Relaxed structures from a DFT study of Si2 adsorbed on Al-terminated θ-CuAl2(001)

They can include metastable forms and reference structures, such as a clean host or a free molecule. Learned potentials proposed many of the starting structures, and made any amorphous part.

A slab (Al64Cu24Si2), relaxed in rev-vdW-DF2 with the first 48 atoms held:
90
Lattice="12.0884 0 0 0 12.0884 0 0 0 22.5" pbc="T T F"
Al 3.979 0.957 6
Al 10.023 0.957 6
Al 0.957 2.065 6
Al 7.001 2.065 6
Al 5.088 3.979 6
Al 11.132 3.979 6
Al 2.065 5.088 6
Al 8.11 5.088 6
Al 3.979 7.001 6
Al 10.023 7.001 6
Al 0.957 8.11 6
Al 7.001 8.11 6
Al 5.088 10.023 6
Al 11.132 10.023 6
Al 2.065 11.132 6
Al 8.11 11.132 6
Cu 0 0 7.218
Cu 6.044 0 7.218
Cu 3.022 3.022 7.218
Cu 9.066 3.022 7.218
Cu 0 6.044 7.218
Cu 6.044 6.044 7.218
Cu 3.022 9.066 7.218
Cu 9.066 9.066 7.218
Al 2.065 0.957 8.435
Al 8.11 0.957 8.435
Al 5.088 2.065 8.435
Al 11.132 2.065 8.435
Al 0.957 3.979 8.435
Al 7.001 3.979 8.435
Al 3.979 5.088 8.435
Al 10.023 5.088 8.435
Al 2.065 7.001 8.435
Al 8.11 7.001 8.435
Al 5.088 8.11 8.435
Al 11.132 8.11 8.435
Al 0.957 10.023 8.435
Al 7.001 10.023 8.435
Al 3.979 11.132 8.435
Al 10.023 11.132 8.435
Cu 0 0 9.653
Cu 6.044 0 9.653
Cu 3.022 3.022 9.653
Cu 9.066 3.022 9.653
Cu 0 6.044 9.653
Cu 6.044 6.044 9.653
Cu 3.022 9.066 9.653
Cu 9.066 9.066 9.653
Al 3.973 0.93 10.813
Al 10.021 0.941 10.795
Al 0.938 2.061 10.824
Al 5.104 3.939 10.816
Al 11.123 3.965 10.83
Al 2.075 5.097 10.813
Al 8.118 5.103 10.842
Al 3.957 7.003 10.815
Al 0.939 8.111 10.78
Al 6.983 8.112 10.808
Al 5.099 10.011 10.814
Al 11.129 10.011 10.813
Al 2.063 11.12 10.844
Al 8.128 11.125 10.842
Al 7.027 2.046 10.863
Al 10.033 6.994 10.856
Cu 3.012 3.011 12.119
Cu 0.003 6.014 12.091
Cu 5.987 6.014 12.113
Cu 9.066 9.035 12.05
Cu 2.99 9.074 12.128
Cu 0.014 12.031 12.145
Cu 9.066 3.034 12.171
Cu 6.093 12.066 12.152
Al 8.305 0.801 13.073
Al 2.123 0.903 13.1
Al 11.141 2.031 13.136
Al 5.097 2.062 13.117
Al 0.895 3.908 13.092
Al 6.93 3.93 13.122
Al 3.873 5.138 13.085
Al 9.998 5.156 13.148
Al 2.026 7.012 13.133
Al 5.073 8.142 13.085
Al 0.79 9.803 13.055
Al 3.987 11.142 13.125
Al 7.918 7 13.168
Al 6.93 10.002 13.256
Al 10.185 11.01 13.348
Al 11.076 7.872 13.426
Si 8.966 9.082 14.498
Si 9.437 6.729 15.162

A slab (Al64Cu24Si2), relaxed in rev-vdW-DF2 with the first 48 atoms held:
90
Lattice="12.0884 0 0 0 12.0884 0 0 0 22.5" pbc="T T F"
Al 3.979 0.957 6
Al 10.023 0.957 6
Al 0.957 2.065 6
Al 7.001 2.065 6
Al 5.088 3.979 6
Al 11.132 3.979 6
Al 2.065 5.088 6
Al 8.11 5.088 6
Al 3.979 7.001 6
Al 10.023 7.001 6
Al 0.957 8.11 6
Al 7.001 8.11 6
Al 5.088 10.023 6
Al 11.132 10.023 6
Al 2.065 11.132 6
Al 8.11 11.132 6
Cu 0 0 7.218
Cu 6.044 0 7.218
Cu 3.022 3.022 7.218
Cu 9.066 3.022 7.218
Cu 0 6.044 7.218
Cu 6.044 6.044 7.218
Cu 3.022 9.066 7.218
Cu 9.066 9.066 7.218
Al 2.065 0.957 8.435
Al 8.11 0.957 8.435
Al 5.088 2.065 8.435
Al 11.132 2.065 8.435
Al 0.957 3.979 8.435
Al 7.001 3.979 8.435
Al 3.979 5.088 8.435
Al 10.023 5.088 8.435
Al 2.065 7.001 8.435
Al 8.11 7.001 8.435
Al 5.088 8.11 8.435
Al 11.132 8.11 8.435
Al 0.957 10.023 8.435
Al 7.001 10.023 8.435
Al 3.979 11.132 8.435
Al 10.023 11.132 8.435
Cu 0 0 9.653
Cu 6.044 0 9.653
Cu 3.022 3.022 9.653
Cu 9.066 3.022 9.653
Cu 0 6.044 9.653
Cu 6.044 6.044 9.653
Cu 3.022 9.066 9.653
Cu 9.066 9.066 9.653
Al 3.991 0.968 10.83
Al 10.008 0.971 10.817
Al 0.958 2.064 10.845
Al 11.151 3.961 10.789
Al 2.076 5.101 10.828
Al 8.078 5.061 10.841
Al 3.976 7 10.812
Al 9.993 6.968 10.815
Al 0.94 8.13 10.816
Al 6.989 8.124 10.824
Al 5.087 10.02 10.816
Al 2.072 11.159 10.803
Al 8.116 11.164 10.805
Al 7.011 2.049 10.864
Al 5.131 3.965 10.851
Al 11.123 10.044 10.863
Cu 3.056 3.028 12.031
Cu 9.046 3.018 12.105
Cu 0.01 6.038 12.128
Cu 6.025 6.043 12.148
Cu 3.017 9.079 12.12
Cu 9.069 9.09 12.139
Cu 6.027 12.084 12.107
Cu 12.074 0.027 12.16
Al 11.128 2.139 13.099
Al 10.043 5.056 13.123
Al 8.185 6.947 13.082
Al 2.137 6.962 13.071
Al 5.111 8.16 13.105
Al 11.183 8.153 13.093
Al 0.941 10.022 13.117
Al 6.97 10.022 13.111
Al 3.881 11.2 13.065
Al 9.813 11.349 13.059
Al 0.918 4.001 13.238
Al 2.021 0.991 13.299
Al 5.016 1.97 13.31
Al 7.095 4.131 13.289
Al 4 5.1 13.281
Al 7.912 1.118 13.466
Si 2.944 3.089 14.49
Si 6.634 2.556 15.09

A slab (Al64Cu24Si2), relaxed in rev-vdW-DF2 with the first 48 atoms held:
90
Lattice="12.0884 0 0 0 12.0884 0 0 0 22.5" pbc="T T F"
Al 3.979 0.957 6
Al 10.023 0.957 6
Al 0.957 2.065 6
Al 7.001 2.065 6
Al 5.088 3.979 6
Al 11.132 3.979 6
Al 2.065 5.088 6
Al 8.11 5.088 6
Al 3.979 7.001 6
Al 10.023 7.001 6
Al 0.957 8.11 6
Al 7.001 8.11 6
Al 5.088 10.023 6
Al 11.132 10.023 6
Al 2.065 11.132 6
Al 8.11 11.132 6
Cu 0 0 7.218
Cu 6.044 0 7.218
Cu 3.022 3.022 7.218
Cu 9.066 3.022 7.218
Cu 0 6.044 7.218
Cu 6.044 6.044 7.218
Cu 3.022 9.066 7.218
Cu 9.066 9.066 7.218
Al 2.065 0.957 8.435
Al 8.11 0.957 8.435
Al 5.088 2.065 8.435
Al 11.132 2.065 8.435
Al 0.957 3.979 8.435
Al 7.001 3.979 8.435
Al 3.979 5.088 8.435
Al 10.023 5.088 8.435
Al 2.065 7.001 8.435
Al 8.11 7.001 8.435
Al 5.088 8.11 8.435
Al 11.132 8.11 8.435
Al 0.957 10.023 8.435
Al 7.001 10.023 8.435
Al 3.979 11.132 8.435
Al 10.023 11.132 8.435
Cu 0 0 9.653
Cu 6.044 0 9.653
Cu 3.022 3.022 9.653
Cu 9.066 3.022 9.653
Cu 0 6.044 9.653
Cu 6.044 6.044 9.653
Cu 3.022 9.066 9.653
Cu 9.066 9.066 9.653
Al 3.977 0.958 10.816
Al 0.956 2.068 10.812
Al 7.013 2.054 10.83
Al 5.116 3.972 10.802
Al 11.146 3.968 10.828
Al 2.086 5.104 10.816
Al 8.108 5.087 10.845
Al 10.006 6.982 10.789
Al 0.923 8.14 10.814
Al 7.016 8.124 10.816
Al 5.12 10.016 10.804
Al 11.104 10.055 10.841
Al 2.079 11.144 10.824
Al 10.009 0.912 10.851
Al 4.001 7.01 10.864
Al 8.093 11.121 10.865
Cu 9.073 2.989 12.03
Cu 6.04 0.018 12.107
Cu 12.086 0.019 12.148
Cu 3.035 3.027 12.119
Cu 12.082 6.035 12.128
Cu 3.047 9.064 12.139
Cu 9.062 9.087 12.105
Cu 6.072 6.06 12.161
Al 2.115 0.933 13.105
Al 5.158 2.165 13.064
Al 0.918 3.908 13.071
Al 3.978 5.102 13.116
Al 2.11 6.949 13.091
Al 8.182 7.006 13.1
Al 11.1 8.09 13.123
Al 5.309 8.322 13.059
Al 0.903 9.947 13.082
Al 3.977 11.163 13.111
Al 10.045 5.128 13.237
Al 8.018 1.026 13.305
Al 11.145 2.044 13.283
Al 7.038 4.025 13.301
Al 10.172 11.039 13.288
Al 7.166 10.223 13.468
Si 9.134 3.1 14.49
Si 8.6 11.502 15.093
